Relaxed structures from a DFT study of these cases:
- a 2-atom Ir cluster on α-cristobalite SiO2(101) with 4.9 F per nm²
- a single Ir adatom on α-cristobalite SiO2(101) with 4.9 F per nm²
- a 3-atom Ir cluster on α-cristobalite SiO2(101) with 4.9 F per nm²
- a 4-atom Ir cluster on α-cristobalite SiO2(101) with 4.9 F per nm²
- a 5-atom Ir cluster on α-cristobalite SiO2(101) with 4.9 F per nm²
- a 6-atom Ir cluster on α-cristobalite SiO2(101) with 4.9 F per nm²

They can include metastable forms and reference structures, such as a clean host or a free molecule. Learned potentials proposed many of the starting structures, and made any amorphous part.

A slab (F8H8Ir3O56Si32, net moment 1 μB), relaxed in r2SCAN+rVV10 with the first 40 atoms held:
107
Lattice="12.8567 0 0 -2.0524 12.6918 0 0 0 26.7" pbc="T T F"
H 7.08 2.814 2
H 3.353 5.987 2
H -0.375 9.16 2
H 8.755 12.333 2
H 1.73 0.184 2.474
H 10.859 3.357 2.474
H 7.132 6.53 2.474
H 3.405 9.703 2.474
O 5.86 1.102 3.332
O 2.133 4.275 3.332
O 11.262 7.448 3.332
O 7.535 10.621 3.332
Si 6.589 2.542 3.355
Si 2.862 5.715 3.355
Si -0.866 8.888 3.355
Si 8.264 12.061 3.355
Si 2.254 0.294 3.843
O 9.267 0.518 3.774
Si 11.383 3.467 3.843
O 5.539 3.691 3.774
Si 7.656 6.64 3.843
O 1.812 6.864 3.774
Si 3.929 9.813 3.843
O 10.941 10.037 3.774
O 0 2.816 3.898
O 9.129 5.989 3.898
O 5.402 9.162 3.898
O 1.675 12.335 3.898
Si 5.232 0.017 4.345
O 2.383 1.84 4.29
Si 1.505 3.19 4.345
O 11.512 5.013 4.29
Si 10.634 6.363 4.345
O 7.785 8.186 4.29
Si 6.907 9.536 4.345
O 4.058 11.359 4.29
O 7.806 2.578 4.414
O 4.078 5.75 4.414
O 0.351 8.923 4.414
O 9.48 12.096 4.414
Si 9.104 1.719 4.848
Si 5.378 4.893 4.844
Si 1.649 8.065 4.845
Si 10.777 11.238 4.845
O 10.409 2.672 4.864
O 6.68 5.847 4.865
O 2.953 9.019 4.866
O -0.775 12.193 4.866
O 5.254 0.644 5.835
O 1.537 3.801 5.844
O 10.67 7.002 5.829
O 6.938 10.163 5.833
O 8.905 1.133 6.334
O 5.176 4.302 6.331
O 1.442 7.47 6.329
O 10.569 10.645 6.33
O 9.36 5.258 7.249
Si 4.681 0.345 7.312
O 0.214 2.093 7.32
Si 0.963 3.525 7.326
Si 10.092 6.699 7.305
O 5.606 8.451 7.286
Si 6.359 9.882 7.312
O 1.855 11.618 7.277
O 3.65 1.517 7.733
O -0.073 4.69 7.73
O 9.041 7.85 7.723
O 5.314 11.038 7.714
Si 9.482 1.279 7.84
Si 5.78 4.468 7.823
Si 2.035 7.623 7.826
Si -1.7 10.782 7.829
O 10.956 0.619 7.929
O 7.245 3.807 7.91
O 3.503 6.96 7.91
O -0.231 10.12 7.914
O 9.636 2.836 8.247
O 5.914 6.019 8.24
O 2.178 9.178 8.24
Si 12.469 0.982 8.317
Si 8.761 4.183 8.296
Si 5.015 7.35 8.302
Si 1.281 10.51 8.297
O -1.554 12.335 8.257
O 5.869 0.345 8.394
O 2.161 3.542 8.413
O 11.291 6.724 8.386
O 7.561 9.894 8.389
O 8.489 0.481 8.812
Si 3.497 2.73 8.78
O 4.771 3.702 8.82
Si -0.25 5.893 8.794
O 1.041 6.851 8.828
Si 8.87 9.05 8.791
O 10.164 10.006 8.827
Si 5.145 12.223 8.806
F 8.848 4.864 9.711
F 12.543 1.562 9.787
F 5.066 7.938 9.758
F 1.342 11.109 9.751
F 3.357 2.143 10.245
F -0.441 5.295 10.229
F 8.675 8.456 10.227
F 4.966 11.572 10.219
Ir 5.922 1.899 11.344
Ir 10.146 1.971 11.608
Ir 7.998 2.507 11.736

A slab (F8H8Ir3O56Si32, net moment 1 μB), relaxed in r2SCAN+rVV10 with the first 40 atoms held:
107
Lattice="12.8567 0 0 -2.0524 12.6918 0 0 0 26.7" pbc="T T F"
H 7.08 2.814 2
H 3.353 5.987 2
H -0.375 9.16 2
H 8.755 12.333 2
H 1.73 0.184 2.474
H 10.859 3.357 2.474
H 7.132 6.53 2.474
H 3.405 9.703 2.474
O 5.86 1.102 3.332
O 2.133 4.275 3.332
O 11.262 7.448 3.332
O 7.535 10.621 3.332
Si 6.589 2.542 3.355
Si 2.862 5.715 3.355
Si -0.866 8.888 3.355
Si 8.264 12.061 3.355
Si 2.254 0.294 3.843
O 9.267 0.518 3.774
Si 11.383 3.467 3.843
O 5.539 3.691 3.774
Si 7.656 6.64 3.843
O 1.812 6.864 3.774
Si 3.929 9.813 3.843
O 10.941 10.037 3.774
O 0 2.816 3.898
O 9.129 5.989 3.898
O 5.402 9.162 3.898
O 1.675 12.335 3.898
Si 5.232 0.017 4.345
O 2.383 1.84 4.29
Si 1.505 3.19 4.345
O 11.512 5.013 4.29
Si 10.634 6.363 4.345
O 7.785 8.186 4.29
Si 6.907 9.536 4.345
O 4.058 11.359 4.29
O 7.806 2.578 4.414
O 4.078 5.75 4.414
O 0.351 8.923 4.414
O 9.48 12.096 4.414
Si 9.103 1.719 4.845
Si 5.376 4.892 4.844
Si 1.651 8.065 4.848
Si 10.778 11.239 4.843
O 10.407 2.673 4.866
O 6.68 5.847 4.866
O 2.954 9.02 4.864
O -0.774 12.192 4.865
O 5.265 0.648 5.833
O 1.53 3.819 5.834
O 10.659 6.988 5.836
O 6.944 10.158 5.839
O 8.898 1.123 6.33
O 5.168 4.295 6.327
O 1.466 7.469 6.333
O 10.563 10.65 6.327
Si 4.691 0.356 7.313
O 0.211 2.102 7.293
Si 0.958 3.538 7.317
O 9.332 5.271 7.294
Si 10.093 6.696 7.317
O 5.622 8.441 7.294
Si 6.368 9.874 7.317
O 1.898 11.613 7.278
O 3.649 1.516 7.726
O -0.093 4.687 7.729
O 9.051 7.861 7.731
O 5.326 11.034 7.726
Si 9.494 1.273 7.826
Si 5.765 4.437 7.822
Si 2.041 7.625 7.839
Si -1.679 10.808 7.814
O 10.963 0.611 7.907
O 7.233 3.772 7.903
O 3.518 6.975 7.948
O -0.216 10.145 7.876
O 9.637 2.826 8.245
O 5.92 5.992 8.237
O 2.177 9.183 8.239
O -1.539 12.357 8.241
Si 12.474 0.999 8.304
Si 8.743 4.16 8.303
Si 5.038 7.332 8.305
Si 1.29 10.521 8.302
O 5.894 0.381 8.391
O 2.165 3.558 8.387
O 11.287 6.718 8.395
O 7.56 9.887 8.409
O 8.502 0.496 8.828
Si 3.476 2.717 8.793
O 4.771 3.672 8.827
Si -0.25 5.887 8.805
O 1.056 6.817 8.81
Si 8.893 9.07 8.783
O 10.171 10.042 8.817
Si 5.155 12.236 8.791
F 1.342 11.16 9.735
F 12.523 1.582 9.762
F 8.789 4.75 9.76
F 5.162 7.917 9.771
F 3.281 2.125 10.228
F -0.446 5.272 10.231
F 8.759 8.495 10.244
F 4.966 11.632 10.227
Ir -1.106 8.845 11.268
Ir 3.091 8.692 11.663
Ir 0.931 8.272 11.882

A slab (F8H8Ir3O56Si32, net moment 3 μB), relaxed in r2SCAN+rVV10 with the first 40 atoms held:
107
Lattice="12.8567 0 0 -2.0524 12.6918 0 0 0 26.7" pbc="T T F"
H 7.08 2.814 2
H 3.353 5.987 2
H -0.375 9.16 2
H 8.755 12.333 2
H 1.73 0.184 2.474
H 10.859 3.357 2.474
H 7.132 6.53 2.474
H 3.405 9.703 2.474
O 5.86 1.102 3.332
O 2.133 4.275 3.332
O 11.262 7.448 3.332
O 7.535 10.621 3.332
Si 6.589 2.542 3.355
Si 2.862 5.715 3.355
Si -0.866 8.888 3.355
Si 8.264 12.061 3.355
Si 2.254 0.294 3.843
O 9.267 0.518 3.774
Si 11.383 3.467 3.843
O 5.539 3.691 3.774
Si 7.656 6.64 3.843
O 1.812 6.864 3.774
Si 3.929 9.813 3.843
O 10.941 10.037 3.774
O 0 2.816 3.898
O 9.129 5.989 3.898
O 5.402 9.162 3.898
O 1.675 12.335 3.898
Si 5.232 0.017 4.345
O 2.383 1.84 4.29
Si 1.505 3.19 4.345
O 11.512 5.013 4.29
Si 10.634 6.363 4.345
O 7.785 8.186 4.29
Si 6.907 9.536 4.345
O 4.058 11.359 4.29
O 7.806 2.578 4.414
O 4.078 5.75 4.414
O 0.351 8.923 4.414
O 9.48 12.096 4.414
Si 9.101 1.716 4.845
Si 5.371 4.891 4.85
Si 1.648 8.064 4.848
Si 10.779 11.245 4.842
O 10.403 2.674 4.868
O 6.68 5.843 4.867
O 2.953 9.022 4.867
O -0.766 12.185 4.864
O 5.284 0.654 5.831
O 1.551 3.772 5.844
O 10.684 7.012 5.825
O 6.962 10.185 5.825
O 8.89 1.109 6.334
O 5.141 4.321 6.345
O 1.457 7.478 6.339
O 10.567 10.672 6.332
O 9.582 5.162 7.275
Si 10.23 6.639 7.327
O 5.806 8.385 7.303
Si 6.521 9.826 7.33
Si 4.889 0.371 7.366
Si 1.168 3.468 7.387
O 2.186 11.593 7.454
O 11.192 0.805 7.599
O 0.687 1.943 7.563
Si 9.672 1.265 7.742
O 7.338 3.846 7.68
O -0.068 10.196 7.673
Si 5.855 4.447 7.792
O 0.075 4.587 7.799
O 3.614 6.982 7.792
Si 2.119 7.588 7.812
O 9.116 7.69 7.839
Si -1.583 10.754 7.778
O 5.445 10.916 7.849
O 3.836 1.468 7.879
Si 8.808 4.146 8.249
O 6.225 0.467 8.292
O 9.575 2.753 8.314
O 2.481 3.7 8.312
O 5.974 5.978 8.282
O 11.483 6.699 8.335
Si 5.103 7.321 8.285
O 2.237 9.127 8.293
O 7.793 9.882 8.319
Si 1.386 10.486 8.298
O -1.51 12.255 8.393
Si 12.482 1.173 8.575
O 8.858 0.29 8.821
Si 3.663 2.752 8.842
Si -0.105 5.823 8.811
O 1.208 6.757 8.84
Si 9.04 8.98 8.806
O 10.43 9.789 8.766
Si 5.361 12.207 8.789
O 5.029 3.599 8.883
F 12.03 2.507 9.385
F 8.731 4.776 9.688
F 5.079 7.931 9.736
F 1.226 11.004 9.779
F 3.344 2.251 10.295
F -0.355 5.331 10.276
F 8.787 8.528 10.284
F 5.134 11.805 10.293
Ir 10.521 12.397 10.365
Ir 10.231 0.026 10.643
Ir 11.674 0.303 12.477

A slab (F8H8Ir3O56Si32, net moment 3 μB), relaxed in r2SCAN+rVV10 with the first 40 atoms held:
107
Lattice="12.8567 0 0 -2.0524 12.6918 0 0 0 26.7" pbc="T T F"
H 7.08 2.814 2
H 3.353 5.987 2
H -0.375 9.16 2
H 8.755 12.333 2
H 1.73 0.184 2.474
H 10.859 3.357 2.474
H 7.132 6.53 2.474
H 3.405 9.703 2.474
O 5.86 1.102 3.332
O 2.133 4.275 3.332
O 11.262 7.448 3.332
O 7.535 10.621 3.332
Si 6.589 2.542 3.355
Si 2.862 5.715 3.355
Si -0.866 8.888 3.355
Si 8.264 12.061 3.355
Si 2.254 0.294 3.843
O 9.267 0.518 3.774
Si 11.383 3.467 3.843
O 5.539 3.691 3.774
Si 7.656 6.64 3.843
O 1.812 6.864 3.774
Si 3.929 9.813 3.843
O 10.941 10.037 3.774
O 0 2.816 3.898
O 9.129 5.989 3.898
O 5.402 9.162 3.898
O 1.675 12.335 3.898
Si 5.232 0.017 4.345
O 2.383 1.84 4.29
Si 1.505 3.19 4.345
O 11.512 5.013 4.29
Si 10.634 6.363 4.345
O 7.785 8.186 4.29
Si 6.907 9.536 4.345
O 4.058 11.359 4.29
O 7.806 2.578 4.414
O 4.078 5.75 4.414
O 0.351 8.923 4.414
O 9.48 12.096 4.414
Si 9.1 1.72 4.836
Si 5.377 4.891 4.849
Si 1.649 8.064 4.848
Si 10.778 11.235 4.846
O 10.403 2.674 4.869
O 6.679 5.85 4.866
O 2.953 9.023 4.866
O -0.773 12.191 4.864
O 5.286 0.653 5.831
O 1.498 3.807 5.841
O 10.663 7.033 5.812
O 6.972 10.177 5.828
O 8.864 1.129 6.325
O 5.205 4.297 6.341
O 1.48 7.47 6.339
O 10.601 10.596 6.315
O 9.538 5.27 7.345
Si 10.208 6.737 7.327
Si 6.51 9.887 7.34
Si 4.863 0.41 7.365
Si 1.097 3.555 7.394
O 5.78 8.455 7.37
O 11.172 0.683 7.489
O 0.464 2.091 7.532
O 2.138 11.643 7.47
Si 9.704 1.285 7.694
O -0.055 10.151 7.742
O 3.816 1.53 7.835
O 7.38 3.808 7.781
Si 5.898 4.448 7.798
O 3.636 6.966 7.807
Si 2.155 7.613 7.804
O 9.112 7.821 7.807
Si -1.557 10.756 7.768
O 5.458 11.03 7.792
O 0.037 4.684 7.862
O 9.761 2.811 8.192
O 6.038 6 8.221
O 2.315 9.163 8.231
O -1.443 12.298 8.18
O 6.186 0.522 8.312
O 2.438 3.716 8.285
Si 8.873 4.146 8.275
O 11.485 6.843 8.298
Si 5.126 7.318 8.301
Si 1.41 10.488 8.316
Si 12.546 0.93 8.386
O 7.762 9.975 8.358
O 8.838 0.414 8.816
Si 3.637 2.798 8.822
Si -0.13 5.961 8.832
Si 9.031 9.08 8.815
O 10.401 9.913 8.809
Si 5.356 12.29 8.774
O 4.997 3.662 8.874
O 1.216 6.844 8.858
F 8.852 4.653 9.764
F 5.1 7.847 9.783
F 1.309 10.954 9.816
F 3.353 2.274 10.271
F -0.47 5.566 10.307
F 8.775 8.576 10.278
F 5.169 11.818 10.26
Ir 8.379 12.677 10.383
F 0.496 3.111 10.466
Ir 12.345 1.507 10.567
Ir 10.207 12.146 11.73

A slab (F8H8Ir3O56Si32, net moment 1 μB), relaxed in PBEsol with the first 40 atoms held:
107
Lattice="12.8567 0 0 -2.0524 12.6918 0 0 0 26.7" pbc="T T F"
H 7.08 2.814 2
H 3.353 5.987 2
H -0.375 9.16 2
H 8.755 12.333 2
H 1.73 0.184 2.474
H 10.859 3.357 2.474
H 7.132 6.53 2.474
H 3.405 9.703 2.474
O 5.86 1.102 3.332
O 2.133 4.275 3.332
O 11.262 7.448 3.332
O 7.535 10.621 3.332
Si 6.589 2.542 3.355
Si 2.862 5.715 3.355
Si -0.866 8.888 3.355
Si 8.264 12.061 3.355
Si 2.254 0.294 3.843
O 9.267 0.518 3.774
Si 11.383 3.467 3.843
O 5.539 3.691 3.774
Si 7.656 6.64 3.843
O 1.812 6.864 3.774
Si 3.929 9.813 3.843
O 10.941 10.037 3.774
O 0 2.816 3.898
O 9.129 5.989 3.898
O 5.402 9.162 3.898
O 1.675 12.335 3.898
Si 5.232 0.017 4.345
O 2.383 1.84 4.29
Si 1.505 3.19 4.345
O 11.512 5.013 4.29
Si 10.634 6.363 4.345
O 7.785 8.186 4.29
Si 6.907 9.536 4.345
O 4.058 11.359 4.29
O 7.806 2.578 4.414
O 4.078 5.75 4.414
O 0.351 8.923 4.414
O 9.48 12.096 4.414
Si 9.107 1.718 4.861
O 10.415 2.675 4.881
Si 5.38 4.891 4.857
O 6.687 5.848 4.883
Si 1.652 8.064 4.858
O 2.959 9.021 4.882
Si 10.781 11.237 4.857
O -0.768 12.194 4.882
O 5.258 0.637 5.848
O 1.536 3.808 5.848
O 10.664 6.988 5.845
O 6.939 10.158 5.845
O 8.909 1.134 6.358
O 5.173 4.305 6.354
O 1.448 7.477 6.354
O 10.575 10.65 6.353
Si 4.7 0.371 7.345
Si 0.973 3.55 7.345
O 9.353 5.287 7.348
Si 10.104 6.723 7.343
O 5.613 8.467 7.35
Si 6.372 9.901 7.341
O 0.216 2.117 7.359
O 1.878 11.637 7.351
O 3.657 1.547 7.748
O -0.069 4.723 7.743
O 9.059 7.894 7.743
O 5.327 11.073 7.728
Si 9.502 1.29 7.866
O 7.248 3.786 7.928
Si 5.785 4.47 7.851
O 3.519 6.954 7.939
Si 2.052 7.635 7.855
O -0.214 10.12 7.94
Si -1.68 10.804 7.855
O 10.973 0.613 7.955
O 9.663 2.847 8.285
O 5.944 6.025 8.274
O 2.21 9.192 8.279
O -1.514 12.361 8.279
O 5.899 0.411 8.429
Si 12.484 0.998 8.366
O 2.179 3.593 8.427
Si 8.754 4.179 8.363
O 11.313 6.774 8.42
Si 5.028 7.351 8.36
O 7.579 9.942 8.42
Si 1.294 10.518 8.361
Si 3.498 2.749 8.82
Si -0.236 5.917 8.828
Si 8.888 9.086 8.828
Si 5.162 12.251 8.834
O 8.514 0.512 8.875
O 4.788 3.711 8.876
O 1.064 6.872 8.88
O 10.185 10.046 8.88
F 12.551 1.557 9.846
F 8.789 4.772 9.826
F 5.068 7.91 9.836
F 1.332 11.082 9.836
F 3.305 2.157 10.276
F -0.44 5.313 10.268
F 8.684 8.488 10.27
F 4.958 11.607 10.256
Ir 6.001 1.985 11.859
Ir 8.154 2.157 12.015
Ir 10.301 1.988 12.232

A slab (F8H8Ir3O56Si32, net moment 1 μB), relaxed in rev-vdW-DF2 with the first 40 atoms held:
107
Lattice="12.8567 0 0 -2.0524 12.6918 0 0 0 26.7" pbc="T T F"
H 7.08 2.814 2
H 3.353 5.987 2
H -0.375 9.16 2
H 8.755 12.333 2
H 1.73 0.184 2.474
H 10.859 3.357 2.474
H 7.132 6.53 2.474
H 3.405 9.703 2.474
O 5.86 1.102 3.332
O 2.133 4.275 3.332
O 11.262 7.448 3.332
O 7.535 10.621 3.332
Si 6.589 2.542 3.355
Si 2.862 5.715 3.355
Si -0.866 8.888 3.355
Si 8.264 12.061 3.355
Si 2.254 0.294 3.843
O 9.267 0.518 3.774
Si 11.383 3.467 3.843
O 5.539 3.691 3.774
Si 7.656 6.64 3.843
O 1.812 6.864 3.774
Si 3.929 9.813 3.843
O 10.941 10.037 3.774
O 0 2.816 3.898
O 9.129 5.989 3.898
O 5.402 9.162 3.898
O 1.675 12.335 3.898
Si 5.232 0.017 4.345
O 2.383 1.84 4.29
Si 1.505 3.19 4.345
O 11.512 5.013 4.29
Si 10.634 6.363 4.345
O 7.785 8.186 4.29
Si 6.907 9.536 4.345
O 4.058 11.359 4.29
O 7.806 2.578 4.414
O 4.078 5.75 4.414
O 0.351 8.923 4.414
O 9.48 12.096 4.414
Si 9.106 1.715 4.867
O 10.417 2.674 4.891
Si 5.377 4.888 4.865
O 6.688 5.848 4.892
Si 1.65 8.061 4.865
O 2.961 9.02 4.892
Si 10.779 11.233 4.863
O -0.767 12.193 4.893
O 5.26 0.649 5.847
O 1.537 3.826 5.845
O 10.666 7.006 5.842
O 6.937 10.169 5.845
O 8.905 1.115 6.362
O 5.162 4.287 6.357
O 1.434 7.458 6.356
O 10.561 10.626 6.353
Si 4.687 0.369 7.34
O 0.215 2.097 7.315
Si 0.954 3.546 7.333
O 9.342 5.273 7.299
Si 10.085 6.72 7.331
O 5.613 8.452 7.335
Si 6.358 9.898 7.337
O 1.886 11.617 7.331
O 3.625 1.533 7.741
O -0.107 4.705 7.736
O 9.024 7.88 7.738
O 5.298 11.063 7.727
Si 9.505 1.274 7.87
O 7.246 3.757 7.93
Si 5.778 4.443 7.858
O 3.518 6.921 7.93
Si 2.048 7.607 7.858
O -0.208 10.087 7.923
Si -1.678 10.774 7.852
O 10.978 0.591 7.965
Si 12.501 0.981 8.341
O 9.671 2.838 8.28
Si 8.758 4.172 8.34
O 5.949 6.004 8.277
O 2.221 9.167 8.281
Si 1.302 10.497 8.346
O -1.501 12.338 8.263
O 5.884 0.42 8.435
O 2.153 3.591 8.429
O 11.284 6.764 8.427
Si 5.029 7.332 8.35
O 7.564 9.947 8.424
Si 3.468 2.733 8.824
Si -0.263 5.899 8.829
Si 8.868 9.075 8.831
Si 5.143 12.246 8.836
O 8.507 0.498 8.879
O 4.774 3.685 8.88
O 1.049 6.845 8.881
O 10.184 10.018 8.881
F -0.251 1.566 9.818
F 8.807 4.808 9.79
F 5.061 7.908 9.826
F 1.333 11.081 9.82
F 3.265 2.128 10.276
F -0.47 5.284 10.271
F 8.657 8.465 10.272
F 4.935 11.603 10.263
Ir 8.346 2.121 11.939
Ir 6.172 2.269 11.891
Ir 10.518 2.131 12.104

A slab (F8H8Ir3O56Si32, net moment 3 μB), relaxed in PBEsol with the first 40 atoms held:
107
Lattice="12.8567 0 0 -2.0524 12.6918 0 0 0 26.7" pbc="T T F"
H 7.08 2.814 2
H 3.353 5.987 2
H -0.375 9.16 2
H 8.755 12.333 2
H 1.73 0.184 2.474
H 10.859 3.357 2.474
H 7.132 6.53 2.474
H 3.405 9.703 2.474
O 5.86 1.102 3.332
O 2.133 4.275 3.332
O 11.262 7.448 3.332
O 7.535 10.621 3.332
Si 6.589 2.542 3.355
Si 2.862 5.715 3.355
Si -0.866 8.888 3.355
Si 8.264 12.061 3.355
Si 2.254 0.294 3.843
O 9.267 0.518 3.774
Si 11.383 3.467 3.843
O 5.539 3.691 3.774
Si 7.656 6.64 3.843
O 1.812 6.864 3.774
Si 3.929 9.813 3.843
O 10.941 10.037 3.774
O 0 2.816 3.898
O 9.129 5.989 3.898
O 5.402 9.162 3.898
O 1.675 12.335 3.898
Si 5.232 0.017 4.345
O 2.383 1.84 4.29
Si 1.505 3.19 4.345
O 11.512 5.013 4.29
Si 10.634 6.363 4.345
O 7.785 8.186 4.29
Si 6.907 9.536 4.345
O 4.058 11.359 4.29
O 7.806 2.578 4.414
O 4.078 5.75 4.414
O 0.351 8.923 4.414
O 9.48 12.096 4.414
Si 9.101 1.719 4.861
O 10.408 2.674 4.883
Si 5.371 4.893 4.858
O 6.687 5.842 4.882
Si 1.651 8.062 4.857
O 2.957 9.024 4.88
Si 10.786 11.24 4.865
O -0.763 12.193 4.877
O 5.289 0.649 5.842
O 10.68 6.977 5.848
O 6.972 10.178 5.835
O 1.542 3.768 5.858
O 1.476 7.447 6.346
O 8.848 1.164 6.376
O 5.097 4.359 6.365
O 10.628 10.662 6.372
O 5.838 8.334 7.307
Si 6.536 9.787 7.34
Si 4.847 0.362 7.371
Si 1.227 3.601 7.439
O 9.767 5.091 7.444
Si 10.28 6.628 7.377
O 2.044 11.63 7.42
O 7.377 3.997 7.527
O 11.149 1.149 7.63
O 0.019 9.867 7.618
Si 9.569 1.341 7.822
O 0.616 2.149 7.783
Si 5.866 4.482 7.789
O 0.197 4.785 7.845
O 3.643 6.909 7.782
Si 2.193 7.627 7.793
Si -1.444 10.584 7.799
O 3.827 1.498 7.879
O 9.088 7.623 7.855
O 5.421 10.849 7.859
O 2.47 9.18 8.167
O 6.18 0.394 8.326
O 2.594 3.802 8.3
Si 8.752 4.212 8.337
Si 5.104 7.317 8.326
O 7.813 9.862 8.332
Si 1.416 10.403 8.255
O 5.977 5.975 8.397
O 11.536 6.846 8.37
O -1.077 11.992 8.5
O 9.305 2.732 8.576
O 8.841 0.207 8.828
Si 12.279 1.594 8.772
Si 9.047 8.927 8.822
O 10.464 9.696 8.784
Si 5.319 12.127 8.819
Si 3.718 2.784 8.853
O 5.142 3.547 8.895
Si -0.037 6.002 8.879
O 1.259 6.965 8.933
F 11.828 2.899 9.581
F 8.521 4.9 9.738
F 5.03 7.978 9.76
F 1.269 10.81 9.777
Ir 10.699 12.509 10.032
F 3.372 2.314 10.318
F 8.774 8.487 10.31
F 5.099 11.724 10.327
F -0.295 5.509 10.351
Ir 10.277 0.062 10.476
Ir 11.805 0.419 12.127

A slab (F8H8Ir3O56Si32, net moment 3 μB), relaxed in rev-vdW-DF2 with the first 40 atoms held:
107
Lattice="12.8567 0 0 -2.0524 12.6918 0 0 0 26.7" pbc="T T F"
H 7.08 2.814 2
H 3.353 5.987 2
H -0.375 9.16 2
H 8.755 12.333 2
H 1.73 0.184 2.474
H 10.859 3.357 2.474
H 7.132 6.53 2.474
H 3.405 9.703 2.474
O 5.86 1.102 3.332
O 2.133 4.275 3.332
O 11.262 7.448 3.332
O 7.535 10.621 3.332
Si 6.589 2.542 3.355
Si 2.862 5.715 3.355
Si -0.866 8.888 3.355
Si 8.264 12.061 3.355
Si 2.254 0.294 3.843
O 9.267 0.518 3.774
Si 11.383 3.467 3.843
O 5.539 3.691 3.774
Si 7.656 6.64 3.843
O 1.812 6.864 3.774
Si 3.929 9.813 3.843
O 10.941 10.037 3.774
O 0 2.816 3.898
O 9.129 5.989 3.898
O 5.402 9.162 3.898
O 1.675 12.335 3.898
Si 5.232 0.017 4.345
O 2.383 1.84 4.29
Si 1.505 3.19 4.345
O 11.512 5.013 4.29
Si 10.634 6.363 4.345
O 7.785 8.186 4.29
Si 6.907 9.536 4.345
O 4.058 11.359 4.29
O 7.806 2.578 4.414
O 4.078 5.75 4.414
O 0.351 8.923 4.414
O 9.48 12.096 4.414
Si 9.101 1.711 4.866
O 10.411 2.673 4.895
Si 5.372 4.887 4.868
O 6.688 5.843 4.893
Si 1.65 8.061 4.865
O 2.961 9.023 4.893
Si 10.78 11.24 4.863
O -0.758 12.186 4.89
O 5.28 0.663 5.841
O 1.554 3.797 5.849
O 10.682 7.013 5.838
O 6.961 10.187 5.838
O 8.877 1.096 6.364
O 5.125 4.311 6.37
O 1.449 7.465 6.362
O 10.56 10.654 6.359
O 9.508 5.173 7.283
Si 10.174 6.653 7.336
O 5.731 8.395 7.3
Si 6.464 9.838 7.337
Si 4.828 0.394 7.372
Si 1.123 3.504 7.391
O 2.096 11.617 7.446
O 0.636 1.968 7.543
O 11.172 0.77 7.673
Si 9.649 1.256 7.792
O 7.299 3.792 7.756
Si 5.825 4.444 7.836
O 0.021 4.639 7.778
Si 2.098 7.59 7.85
O 9.046 7.726 7.806
O -0.099 10.116 7.753
Si -1.607 10.735 7.828
O 5.372 10.949 7.815
O 3.773 1.517 7.857
O 3.583 6.929 7.869
O 6.146 0.489 8.346
O 9.581 2.761 8.349
Si 8.778 4.145 8.297
O 5.992 5.989 8.306
Si 5.083 7.32 8.326
O 2.273 9.143 8.305
Si 1.366 10.481 8.336
O 2.409 3.738 8.371
O 11.398 6.721 8.394
O 7.705 9.899 8.382
O -1.476 12.247 8.427
Si 12.477 1.217 8.628
Si -0.164 5.848 8.842
Si 8.968 8.981 8.835
O 10.356 9.81 8.826
Si 5.284 12.204 8.818
O 8.797 0.294 8.884
Si 3.599 2.772 8.877
O 4.966 3.634 8.944
O 1.142 6.808 8.891
F 12.02 2.572 9.425
F 8.726 4.787 9.746
F 5.089 7.945 9.785
F 1.25 11.007 9.833
F 3.286 2.217 10.326
F -0.397 5.319 10.312
F 8.719 8.464 10.307
F 5.039 11.747 10.315
Ir 10.596 12.458 10.387
Ir 10.147 0.033 10.683
Ir 11.603 0.409 12.42
